Relaxed structures from a DFT study of SiMe3Cl adsorbed on bare α-MoO3(010)

They can include metastable forms and reference structures, such as a clean host or a free molecule. Learned potentials proposed many of the starting structures, and made any amorphous part.

A slab (C3ClH9Mo18O54Si), relaxed in r2SCAN+rVV10 with the first 27 atoms held:
86
Lattice="11.0355 0 0 0 11.7096 0 0 0 27" pbc="T T F"
O 2.753 3.767 5
O 6.432 3.767 5
O 10.111 3.767 5
O 2.753 7.671 5
O 6.432 7.671 5
O 10.111 7.671 5
O 2.753 11.574 5
O 6.432 11.574 5
O 10.111 11.574 5
Mo 2.754 3.602 6.657
Mo 6.432 3.602 6.657
Mo 10.111 3.602 6.657
Mo 2.754 7.505 6.657
Mo 6.432 7.505 6.657
Mo 10.111 7.505 6.657
Mo 2.754 11.409 6.657
Mo 6.432 11.409 6.657
Mo 10.111 11.409 6.657
O 2.754 1.868 6.876
O 6.432 1.868 6.876
O 10.111 1.868 6.876
O 2.754 5.771 6.876
O 6.432 5.771 6.876
O 10.111 5.771 6.876
O 2.754 9.674 6.876
O 6.432 9.674 6.876
O 10.111 9.674 6.876
O 0.915 3.902 7.187
O 4.594 3.901 7.192
O 8.271 3.9 7.192
O 0.916 7.808 7.202
O 4.591 7.804 7.196
O 8.272 7.803 7.19
O 0.916 11.699 7.197
O 4.591 11.703 7.196
O 8.271 11.706 7.193
O 2.757 3.894 9.024
O 6.433 3.895 9.029
O 10.107 3.894 9.023
O 2.754 7.805 9.042
O 6.435 7.802 9.023
O 10.107 7.803 9.017
O 6.435 11.703 9.029
O 10.11 11.703 9.025
O 2.752 11.7 9.061
O 0.917 2.033 9.289
O 4.592 2.025 9.329
O 8.271 2.026 9.341
O 0.914 5.918 9.311
O 4.594 5.926 9.337
O 8.272 5.929 9.338
O 8.273 9.834 9.349
O 0.907 9.835 9.425
O 4.597 9.835 9.374
Mo 0.91 0.306 9.569
Mo 4.597 0.292 9.58
Mo 8.271 0.291 9.566
Mo 0.915 4.188 9.551
Mo 4.593 4.191 9.563
Mo 8.272 4.194 9.563
Mo 0.911 8.089 9.569
Mo 4.596 8.095 9.573
Mo 8.272 8.098 9.562
O 8.277 0.131 11.226
O 0.859 0.232 11.233
O 4.641 0.166 11.239
O 0.913 4.026 11.211
O 4.591 4.027 11.221
O 8.276 4.032 11.222
O 0.875 7.83 11.213
O 4.629 7.904 11.226
O 8.274 7.925 11.22
H 10.354 10.256 12.343
Cl 2.605 9.873 12.944
H 10.386 8.678 13.142
C 10.439 9.755 13.308
H 0.875 0.949 13.757
H 9.571 10.048 13.906
Si 0.966 10.228 14.199
C 0.993 0.322 14.642
H 1.932 0.592 15.128
H 0.176 0.551 15.332
H 1.27 8.1 15.416
C 1.219 9.154 15.695
H 2.144 9.411 16.215
H 0.39 9.277 16.396

A slab (C3ClH9Mo18O54Si), relaxed in r2SCAN+rVV10 with the first 27 atoms held:
86
Lattice="11.0355 0 0 0 11.7096 0 0 0 27" pbc="T T F"
O 2.753 3.767 5
O 6.432 3.767 5
O 10.111 3.767 5
O 2.753 7.671 5
O 6.432 7.671 5
O 10.111 7.671 5
O 2.753 11.574 5
O 6.432 11.574 5
O 10.111 11.574 5
Mo 2.754 3.602 6.657
Mo 6.432 3.602 6.657
Mo 10.111 3.602 6.657
Mo 2.754 7.505 6.657
Mo 6.432 7.505 6.657
Mo 10.111 7.505 6.657
Mo 2.754 11.409 6.657
Mo 6.432 11.409 6.657
Mo 10.111 11.409 6.657
O 2.754 1.868 6.876
O 6.432 1.868 6.876
O 10.111 1.868 6.876
O 2.754 5.771 6.876
O 6.432 5.771 6.876
O 10.111 5.771 6.876
O 2.754 9.674 6.876
O 6.432 9.674 6.876
O 10.111 9.674 6.876
O 0.914 3.902 7.187
O 4.594 3.901 7.19
O 8.271 3.9 7.192
O 0.917 7.808 7.202
O 4.591 7.805 7.197
O 8.272 7.803 7.188
O 0.917 11.699 7.198
O 4.591 11.702 7.196
O 8.272 11.706 7.192
O 2.756 3.893 9.022
O 6.434 3.895 9.028
O 10.107 3.893 9.023
O 2.755 7.806 9.046
O 6.437 7.802 9.018
O 10.108 7.802 9.011
O 6.436 11.703 9.025
O 10.11 11.704 9.021
O 2.752 11.699 9.069
O 0.917 2.032 9.291
O 4.592 2.026 9.322
O 8.271 2.026 9.341
O 0.914 5.917 9.309
O 4.594 5.924 9.331
O 8.273 5.929 9.338
O 8.273 9.834 9.341
O 0.906 9.835 9.425
O 4.598 9.835 9.382
Mo 0.909 0.305 9.572
Mo 4.599 0.295 9.58
Mo 8.272 0.291 9.562
Mo 0.915 4.188 9.55
Mo 4.593 4.191 9.559
Mo 8.272 4.194 9.562
Mo 0.91 8.089 9.568
Mo 4.599 8.095 9.572
Mo 8.273 8.098 9.559
O 8.279 0.127 11.222
O 0.842 0.231 11.235
O 4.656 0.179 11.239
O 0.915 4.027 11.21
O 4.589 4.028 11.218
O 8.276 4.031 11.221
O 0.862 7.828 11.211
O 4.646 7.89 11.223
O 8.28 7.93 11.218
H 10.385 10.299 12.507
Cl 2.681 9.863 12.81
H 10.483 8.67 13.194
C 10.552 9.733 13.425
H 1.058 0.892 13.878
H 9.74 9.981 14.115
Si 1.149 10.155 14.208
C 1.231 0.228 14.726
H 2.207 0.467 15.151
H 1.541 7.969 15.283
H 0.47 0.437 15.482
C 1.524 9.007 15.621
H 2.495 9.233 16.066
H 0.763 9.097 16.4

A slab (C3ClH9Mo18O54Si), relaxed in r2SCAN+rVV10 with the first 27 atoms held:
86
Lattice="11.0355 0 0 0 11.7096 0 0 0 27" pbc="T T F"
O 2.753 3.767 5
O 6.432 3.767 5
O 10.111 3.767 5
O 2.753 7.671 5
O 6.432 7.671 5
O 10.111 7.671 5
O 2.753 11.574 5
O 6.432 11.574 5
O 10.111 11.574 5
Mo 2.754 3.602 6.657
Mo 6.432 3.602 6.657
Mo 10.111 3.602 6.657
Mo 2.754 7.505 6.657
Mo 6.432 7.505 6.657
Mo 10.111 7.505 6.657
Mo 2.754 11.409 6.657
Mo 6.432 11.409 6.657
Mo 10.111 11.409 6.657
O 2.754 1.868 6.876
O 6.432 1.868 6.876
O 10.111 1.868 6.876
O 2.754 5.771 6.876
O 6.432 5.771 6.876
O 10.111 5.771 6.876
O 2.754 9.674 6.876
O 6.432 9.674 6.876
O 10.111 9.674 6.876
O 0.914 3.902 7.187
O 4.594 3.901 7.191
O 8.271 3.9 7.193
O 0.917 7.808 7.203
O 4.591 7.804 7.197
O 8.271 7.803 7.189
O 0.916 11.699 7.195
O 4.591 11.703 7.197
O 8.271 11.706 7.193
O 2.756 3.895 9.024
O 6.434 3.896 9.029
O 10.107 3.894 9.024
O 2.753 7.805 9.046
O 6.436 7.802 9.022
O 10.108 7.803 9.01
O 6.434 11.702 9.027
O 10.11 11.704 9.026
O 2.752 11.7 9.062
O 0.917 2.035 9.292
O 4.592 2.026 9.33
O 8.271 2.026 9.343
O 0.914 5.919 9.31
O 4.593 5.925 9.332
O 8.272 5.929 9.337
O 8.273 9.833 9.344
O 0.907 9.835 9.419
O 4.597 9.833 9.378
Mo 0.909 0.308 9.574
Mo 4.597 0.293 9.579
Mo 8.271 0.291 9.565
Mo 0.915 4.189 9.553
Mo 4.593 4.192 9.562
Mo 8.272 4.194 9.563
Mo 0.911 8.091 9.564
Mo 4.598 8.094 9.574
Mo 8.273 8.098 9.559
O 8.273 0.128 11.224
O 0.859 0.233 11.235
O 4.643 0.166 11.238
O 0.914 4.033 11.213
O 4.59 4.032 11.221
O 8.276 4.034 11.222
O 0.858 7.839 11.211
O 4.638 7.894 11.226
O 8.285 7.928 11.218
H 10.369 9.508 12.445
Cl 2.646 9.907 12.902
H 10.447 11.091 13.229
C 10.5 10.016 13.402
H 0.953 7.111 13.756
H 9.658 9.734 14.041
Si 1.063 9.536 14.222
C 1.113 7.727 14.642
H 2.075 7.453 15.078
H 0.332 7.487 15.368
H 1.417 11.65 15.448
C 1.382 10.593 15.718
H 2.332 10.333 16.189
H 0.588 10.458 16.457

A slab (C3ClH9Mo18O54Si), relaxed in r2SCAN+rVV10 with the first 27 atoms held:
86
Lattice="11.0355 0 0 0 11.7096 0 0 0 27" pbc="T T F"
O 2.753 3.767 5
O 6.432 3.767 5
O 10.111 3.767 5
O 2.753 7.671 5
O 6.432 7.671 5
O 10.111 7.671 5
O 2.753 11.574 5
O 6.432 11.574 5
O 10.111 11.574 5
Mo 2.754 3.602 6.657
Mo 6.432 3.602 6.657
Mo 10.111 3.602 6.657
Mo 2.754 7.505 6.657
Mo 6.432 7.505 6.657
Mo 10.111 7.505 6.657
Mo 2.754 11.409 6.657
Mo 6.432 11.409 6.657
Mo 10.111 11.409 6.657
O 2.754 1.868 6.876
O 6.432 1.868 6.876
O 10.111 1.868 6.876
O 2.754 5.771 6.876
O 6.432 5.771 6.876
O 10.111 5.771 6.876
O 2.754 9.674 6.876
O 6.432 9.674 6.876
O 10.111 9.674 6.876
O 0.912 0 7.2
O 8.275 0.001 7.201
O 0.913 3.895 7.197
O 4.593 3.901 7.191
O 8.274 3.896 7.195
O 0.915 7.803 7.19
O 4.593 7.804 7.193
O 8.271 7.803 7.19
O 4.593 11.707 7.185
O 2.755 3.897 9.026
O 6.43 3.899 9.022
O 2.756 7.798 9.029
O 6.43 7.797 9.029
O 10.111 7.798 9.025
O 2.761 11.705 9.009
O 6.428 11.706 9.001
O 10.11 3.895 9.066
O 10.111 11.707 9.058
O 4.594 2.027 9.337
O 0.913 5.933 9.321
O 4.592 5.931 9.345
O 8.273 5.934 9.322
O 0.915 9.825 9.319
O 4.594 9.832 9.335
O 8.27 9.825 9.316
O 0.92 2.026 9.397
O 8.266 2.029 9.385
Mo 0.925 0.284 9.57
Mo 4.595 0.292 9.554
Mo 8.264 0.289 9.558
Mo 0.919 4.201 9.58
Mo 4.593 4.195 9.563
Mo 8.266 4.202 9.578
Mo 0.914 8.094 9.559
Mo 4.593 8.098 9.564
Mo 8.272 8.095 9.558
O 1.004 0.058 11.217
O 4.607 0.123 11.213
O 8.183 0.065 11.208
O 4.596 4.026 11.221
O 0.967 4.089 11.239
O 8.207 4.087 11.236
O 0.911 7.942 11.22
O 4.594 7.942 11.224
O 8.277 7.946 11.22
Cl 10.149 2.044 12.83
H 9.63 10.386 12.763
H 7.209 0.529 13.556
H 0.154 10.616 13.566
C 10.108 10.663 13.703
Si 9.575 0.64 14.276
C 7.733 0.775 14.48
H 9.829 9.915 14.451
H 7.448 1.787 14.774
H 7.389 0.087 15.257
H 0.511 1.106 15.693
C 10.465 1.124 15.836
H 10.182 2.128 16.155
H 10.219 0.43 16.645

A slab (C3ClH9Mo18O54Si), relaxed in r2SCAN+rVV10 with the first 27 atoms held:
86
Lattice="11.0355 0 0 0 11.7096 0 0 0 27" pbc="T T F"
O 2.753 3.767 5
O 6.432 3.767 5
O 10.111 3.767 5
O 2.753 7.671 5
O 6.432 7.671 5
O 10.111 7.671 5
O 2.753 11.574 5
O 6.432 11.574 5
O 10.111 11.574 5
Mo 2.754 3.602 6.657
Mo 6.432 3.602 6.657
Mo 10.111 3.602 6.657
Mo 2.754 7.505 6.657
Mo 6.432 7.505 6.657
Mo 10.111 7.505 6.657
Mo 2.754 11.409 6.657
Mo 6.432 11.409 6.657
Mo 10.111 11.409 6.657
O 2.754 1.868 6.876
O 6.432 1.868 6.876
O 10.111 1.868 6.876
O 2.754 5.771 6.876
O 6.432 5.771 6.876
O 10.111 5.771 6.876
O 2.754 9.674 6.876
O 6.432 9.674 6.876
O 10.111 9.674 6.876
O 4.576 11.7 7.15
O 8.284 11.698 7.144
O 0.916 3.872 7.206
O 4.586 3.889 7.189
O 8.277 3.895 7.182
O 0.915 7.823 7.192
O 4.591 7.801 7.178
O 8.278 7.804 7.185
O 0.914 0.021 7.341
O 6.427 0.025 8.968
O 6.433 3.933 9.019
O 10.149 3.875 9.025
O 6.439 7.782 9.016
O 2.755 7.857 9.004
O 10.124 7.879 9.019
O 2.785 11.671 8.993
O 10.059 11.655 8.984
O 2.711 3.867 9.052
O 0.915 5.958 9.243
O 8.281 2.037 9.32
O 4.548 5.889 9.338
O 8.321 5.896 9.347
O 4.62 9.811 9.342
Mo 0.897 0.171 9.413
O 4.585 2.026 9.379
O 8.238 9.823 9.381
O 0.94 9.852 9.548
Mo 4.595 0.241 9.563
Mo 8.248 0.264 9.555
Mo 4.597 4.133 9.586
Mo 8.271 4.137 9.572
Mo 0.91 4.238 9.566
Mo 0.93 8.036 9.584
Mo 4.604 8.052 9.567
Mo 8.275 8.058 9.573
O 0.893 1.874 9.701
O 4.628 0.063 11.222
O 8.228 0.162 11.223
O 8.256 4.006 11.235
O 0.889 4.208 11.239
O 0.934 7.767 11.23
O 4.591 7.914 11.229
O 8.304 7.909 11.236
H 10.251 10.187 11.172
O 4.637 4.037 11.25
H 2.67 2.242 11.407
O 0.647 11.647 11.561
H 10.124 2.499 12.006
C 10.83 10.54 12.018
H 0.43 9.754 12.412
C 2.532 1.984 12.454
Si 0.952 1.117 12.797
H 3.374 1.373 12.774
H 10.149 10.908 12.781
C 10.437 2.09 12.967
H 2.545 2.917 13.021
H 9.619 1.483 13.357
H 10.595 2.93 13.645
Cl 1.245 0.025 14.517

A slab (C3ClH9Mo18O54Si), relaxed in r2SCAN+rVV10 with the first 27 atoms held:
86
Lattice="11.0355 0 0 0 11.7096 0 0 0 27" pbc="T T F"
O 2.753 3.767 5
O 6.432 3.767 5
O 10.111 3.767 5
O 2.753 7.671 5
O 6.432 7.671 5
O 10.111 7.671 5
O 2.753 11.574 5
O 6.432 11.574 5
O 10.111 11.574 5
Mo 2.754 3.602 6.657
Mo 6.432 3.602 6.657
Mo 10.111 3.602 6.657
Mo 2.754 7.505 6.657
Mo 6.432 7.505 6.657
Mo 10.111 7.505 6.657
Mo 2.754 11.409 6.657
Mo 6.432 11.409 6.657
Mo 10.111 11.409 6.657
O 2.754 1.868 6.876
O 6.432 1.868 6.876
O 10.111 1.868 6.876
O 2.754 5.771 6.876
O 6.432 5.771 6.876
O 10.111 5.771 6.876
O 2.754 9.674 6.876
O 6.432 9.674 6.876
O 10.111 9.674 6.876
O 4.58 3.892 7.144
O 8.288 3.893 7.15
O 0.914 0.017 7.192
O 0.913 7.775 7.206
O 4.587 7.798 7.183
O 8.279 7.791 7.188
O 4.587 11.708 7.185
O 8.273 11.705 7.177
O 0.915 3.924 7.34
O 10.11 0.05 9.003
O 2.741 0.072 9.019
O 2.806 3.848 8.984
O 6.437 3.928 8.968
O 10.08 3.864 8.993
O 2.715 7.778 9.025
O 6.431 7.836 9.019
O 6.426 11.685 9.016
O 10.154 7.769 9.052
O 0.914 9.861 9.244
O 8.245 2.004 9.342
O 4.584 5.94 9.321
O 4.544 9.799 9.347
O 8.317 9.793 9.337
O 4.627 2.016 9.381
Mo 0.932 4.074 9.413
O 8.28 5.929 9.38
O 0.889 2.045 9.547
Mo 0.899 0.229 9.584
Mo 8.261 0.245 9.566
Mo 4.59 0.251 9.574
Mo 8.27 4.144 9.563
Mo 4.616 4.168 9.555
Mo 4.593 8.04 9.572
Mo 8.268 8.036 9.586
Mo 0.92 8.14 9.566
O 0.938 5.777 9.7
O 4.561 0.102 11.237
O 8.274 0.107 11.228
H 2.616 2.38 11.174
O 8.236 3.965 11.222
O 4.636 4.064 11.224
O 4.608 7.91 11.236
O 0.941 8.108 11.239
O 0.894 11.67 11.23
O 8.228 7.941 11.25
H 10.199 6.142 11.402
O 1.182 3.839 11.559
C 2.036 2.733 12.017
H 2.742 6.403 12.011
H 1.4 1.946 12.41
C 10.336 5.888 12.45
H 2.714 3.102 12.782
Si 0.876 5.017 12.797
H 9.491 5.283 12.773
C 2.428 5.989 12.97
H 10.327 6.824 13.013
H 3.245 5.38 13.36
H 2.269 6.826 13.652
Cl 0.579 3.923 14.514

A slab (C3ClH9Mo18O54Si), relaxed in r2SCAN+rVV10 with the first 27 atoms held:
86
Lattice="11.0355 0 0 0 11.7096 0 0 0 27" pbc="T T F"
O 2.753 3.767 5
O 6.432 3.767 5
O 10.111 3.767 5
O 2.753 7.671 5
O 6.432 7.671 5
O 10.111 7.671 5
O 2.753 11.574 5
O 6.432 11.574 5
O 10.111 11.574 5
Mo 2.754 3.602 6.657
Mo 6.432 3.602 6.657
Mo 10.111 3.602 6.657
Mo 2.754 7.505 6.657
Mo 6.432 7.505 6.657
Mo 10.111 7.505 6.657
Mo 2.754 11.409 6.657
Mo 6.432 11.409 6.657
Mo 10.111 11.409 6.657
O 2.754 1.868 6.876
O 6.432 1.868 6.876
O 10.111 1.868 6.876
O 2.754 5.771 6.876
O 6.432 5.771 6.876
O 10.111 5.771 6.876
O 2.754 9.674 6.876
O 6.432 9.674 6.876
O 10.111 9.674 6.876
O 4.579 3.898 7.136
O 8.289 3.899 7.144
O 0.915 0 7.199
O 4.588 0.003 7.179
O 8.272 0 7.171
O 0.914 7.772 7.22
O 4.588 7.8 7.183
O 8.279 7.793 7.189
O 0.913 3.909 7.335
O 6.433 3.922 8.943
O 2.774 0.073 9.019
O 10.08 0.058 9
O 2.857 3.856 9.018
O 10.028 3.877 9.039
O 2.746 7.78 9.023
O 6.432 7.829 9.014
O 6.427 11.668 9.002
O 10.124 7.767 9.054
O 8.195 2.026 9.337
O 4.611 5.949 9.327
O 0.912 9.826 9.295
O 4.564 9.822 9.332
O 8.299 9.815 9.323
O 4.673 2.034 9.38
Mo 0.936 3.99 9.407
O 8.245 5.935 9.391
O 0.898 2.046 9.48
Mo 0.901 0.14 9.593
Mo 4.594 0.286 9.564
Mo 8.261 0.284 9.554
Mo 4.63 4.202 9.566
Mo 8.253 4.176 9.577
O 0.937 5.743 9.586
Mo 0.922 8.068 9.567
Mo 4.595 8.084 9.561
Mo 8.27 8.079 9.576
O 4.558 0.11 11.226
O 8.284 0.12 11.215
H 2.609 2.341 11.158
O 8.186 3.974 11.235
O 4.668 4.076 11.235
O 4.596 7.94 11.226
O 0.952 8.011 11.235
O 8.246 7.971 11.241
O 0.887 11.684 11.247
H 10.212 6.095 11.371
O 1.189 3.808 11.557
C 2.061 2.715 12.014
H 2.768 6.357 12.01
H 1.44 1.94 12.45
C 10.339 5.85 12.423
H 2.766 3.104 12.745
H 9.497 5.236 12.74
Si 0.882 4.99 12.786
C 2.435 5.959 12.969
H 10.312 6.788 12.98
H 3.242 5.351 13.38
H 2.271 6.806 13.637
Cl 0.579 3.903 14.508
